Relaxed surfaces of Cd4BeS5 (I-4)

Miller indices refer to the conventional cell with roughly a = 9.0 Å, c = 5.7 Å. A slab's termination, or an adsorbate's site, needn't be the most stable one. Unless it was free, the lattice is the bulk crystal's, which may come from another functional.

A (210) slab (6 Be, 24 Cd and 30 S atoms), relaxed in r2SCAN:
60
Lattice="5.6917 0 0 0 19.9464 0 0 0 24.8309" pbc="T T F"
S 4.269 0.028 7.113
S 4.344 15.871 7.116
S 4.015 8.228 7.311
S 4.108 11.575 7.394
S 4.586 4.087 7.544
Cd 3.157 2.101 7.842
Cd 3.172 13.817 7.78
Cd 3.134 17.903 7.797
Cd 3.124 6.022 7.949
Be 3.13 9.911 7.999
Cd 5.641 7.971 9.216
Cd 5.59 0.022 9.265
Be 5.642 4.008 9.34
S 1.594 9.9 9.346
Cd 5.578 16.016 9.321
S 1.173 2.232 9.368
Cd 5.63 11.824 9.376
S 1.322 13.933 9.449
S 1.174 5.757 9.495
S 1.476 17.99 9.656
S 4.409 3.945 11.134
S 3.966 16.181 11.331
S 3.995 19.697 11.307
Cd 2.772 1.994 11.359
S 4.236 7.977 11.386
Be 2.749 17.946 11.399
Cd 2.789 5.9 11.487
Cd 2.794 10.05 11.614
Cd 2.747 13.939 11.569
S 4.417 12.006 11.662
S 1.571 17.913 13.169
Cd 5.64 19.869 13.217
Cd 5.635 4.073 13.344
Cd 5.593 15.981 13.262
S 1.39 1.997 13.445
Be 5.594 11.974 13.431
Cd 5.618 7.98 13.472
S 1.149 10.222 13.523
S 1.12 13.738 13.5
S 1.563 6.028 13.697
S 4.322 11.929 15.175
S 4.02 4.216 15.336
S 4.168 15.987 15.382
S 4.44 0.074 15.485
Be 2.797 5.965 15.491
S 4.019 7.741 15.463
Cd 2.733 13.903 15.51
Cd 2.784 18.096 15.455
Cd 2.795 2.003 15.614
Cd 2.744 9.951 15.566
Be 0.284 0.062 16.831
Cd 0.278 3.951 16.882
Cd 0.311 7.872 16.989
Cd 0.288 12.017 17.034
Cd 0.326 16.102 17.051
S 1.74 5.887 17.287
S 1.262 18.345 17.436
S 1.169 1.745 17.52
S 1.423 9.945 17.717
S 1.498 14.048 17.715

A (132) slab (6 Be, 24 Cd and 30 S atoms), relaxed in r2SCAN with the first 20 atoms held:
60
Lattice="6.9199 0 0 -2.2384 16.3343 0 0 0 24.9266" pbc="T T F"
S 4.744 3.899 11.197
S 2.29 0.788 11.44
Cd 2.269 3.316 11.393
Cd 0.103 9.775 11.39
S 2.384 10.902 11.443
Be 2.341 13.039 11.44
S 4.347 13.773 11.393
Cd 4.651 6.426 11.486
Cd 4.579 16.303 11.49
S 0.126 7.246 11.726
S 1.336 13.714 13.2
Cd 5.852 3.255 13.393
S 1.214 4.383 13.446
Be 1.17 6.519 13.443
S 3.177 7.253 13.396
S -1.119 10.603 13.443
Cd -1.14 13.131 13.396
Cd 3.409 9.784 13.494
Cd 1.242 16.241 13.489
S 5.875 0.727 13.73
S 2.422 0.63 7.124
S 4.634 13.771 7.215
S 1.984 10.403 7.291
S 0.131 7.614 7.351
S 4.862 3.856 7.585
Cd 5.043 6.291 7.82
Cd -2.043 16.154 7.786
Cd 2.576 2.97 7.866
Be 0.261 9.552 7.927
Cd 2.494 12.74 7.856
S -1.05 10.448 9.219
Cd 3.389 9.809 9.308
Cd 1.229 16.299 9.32
Be 5.746 3.234 9.378
S 0.851 3.983 9.371
Cd 1.063 6.526 9.443
Cd -1.164 13.009 9.351
S 5.757 1.083 9.453
S 3.456 7.3 9.454
S 1.242 13.787 9.754
S 0.141 7.22 15.167
S 2.005 0.741 15.428
S 4.668 14.192 15.412
Be 6.893 -0.001 15.506
S 4.621 4.092 15.465
Cd 4.602 6.631 15.456
Cd 2.365 13.091 15.497
Cd 2.231 3.289 15.564
Cd 0.016 9.724 15.57
S 2.434 10.542 15.711
Be 3.778 9.617 16.943
Cd 1.45 16.093 17
Cd 6.171 3.01 17.088
Cd 1.575 6.419 17.058
Cd -0.96 12.837 17.076
S 5.998 0.572 17.309
S 3.636 7.689 17.536
S -1.399 10.456 17.526
S 1.244 13.74 17.67
S 1.333 4.089 17.802

A (310) slab (8 Be, 32 Cd and 40 S atoms), relaxed in r2SCAN with the first 30 atoms held:
80
Lattice="11.3834 0 0 2.8459 14.1043 0 0 0 25.6634" pbc="T T F"
Cd 5.691 12.402 10.761
Cd 11.383 12.402 10.761
S 6.909 10.207 11.216
S 12.601 10.207 11.216
Be 5.692 8.463 11.421
Be 11.383 8.463 11.421
S 6.909 6.718 11.626
S 12.601 6.718 11.626
Cd 5.691 4.523 12.081
Cd 11.383 4.523 12.081
Cd 5.692 0.66 12.54
Cd 11.384 0.66 12.54
S 1.629 2.616 12.498
S 7.32 2.616 12.498
S 4.269 12.694 12.832
S 9.961 12.694 12.832
Cd 2.846 10.623 13.124
Cd 8.538 10.623 13.124
S 4.474 8.668 13.166
S 10.166 8.668 13.166
Cd 2.845 6.76 13.582
Cd 8.537 6.76 13.582
S 4.063 4.565 14.037
S 9.755 4.565 14.037
Be 2.846 2.821 14.242
Be 8.538 2.821 14.242
S 4.063 1.077 14.447
S 9.755 1.077 14.447
Cd 5.691 12.986 14.902
Cd 11.383 12.986 14.902
S 12.703 10.177 6.883
S 7.332 5.802 7.46
S 1.607 5.872 7.471
Cd 11.937 8.102 7.677
S 7.075 1.571 8.289
S 1.372 1.682 8.295
Cd 5.706 7.26 8.304
Cd 6.127 3.797 8.382
Cd 11.796 3.934 8.362
S 9.826 12.404 8.74
S 4.205 12.442 8.762
Cd 2.539 10.59 8.921
Be 6.048 0.038 9.124
Be 0.431 0.071 9.083
Cd 2.747 6.39 9.646
S 10.19 8.248 9.649
Cd 8.59 6.311 9.692
Cd 8.876 10.372 9.654
S 4.315 8.465 9.752
S 9.934 4.212 10.008
S 4.269 4.321 9.972
Cd 2.849 2.215 10.248
Cd 8.55 2.114 10.27
S 4.47 0.248 10.392
S 10.194 0.199 10.359
S 7.331 11.071 15.27
S 13.025 11.052 15.306
Cd 5.682 9.147 15.398
Cd 11.408 9.095 15.412
S 1.421 6.974 15.693
S 7.089 7.064 15.653
S 1.462 2.827 15.906
Cd 6.03 0.887 16.013
S 7.339 3.023 16.011
Cd 11.285 4.909 16.017
Cd 5.745 4.964 15.975
Be 8.917 11.222 16.544
Be 3.253 11.243 16.576
Cd 11.063 0.729 16.745
S 4.182 12.973 16.887
S 9.844 12.967 16.934
Cd 8.954 7.383 17.291
Cd 3.279 7.46 17.292
S 9.894 9.648 17.347
Cd 2.862 3.999 17.37
S 4.247 9.674 17.397
Cd 9.077 3.212 17.982
S 10.137 5.442 18.186
S 4.49 5.455 18.21
S 9.882 1.16 18.801
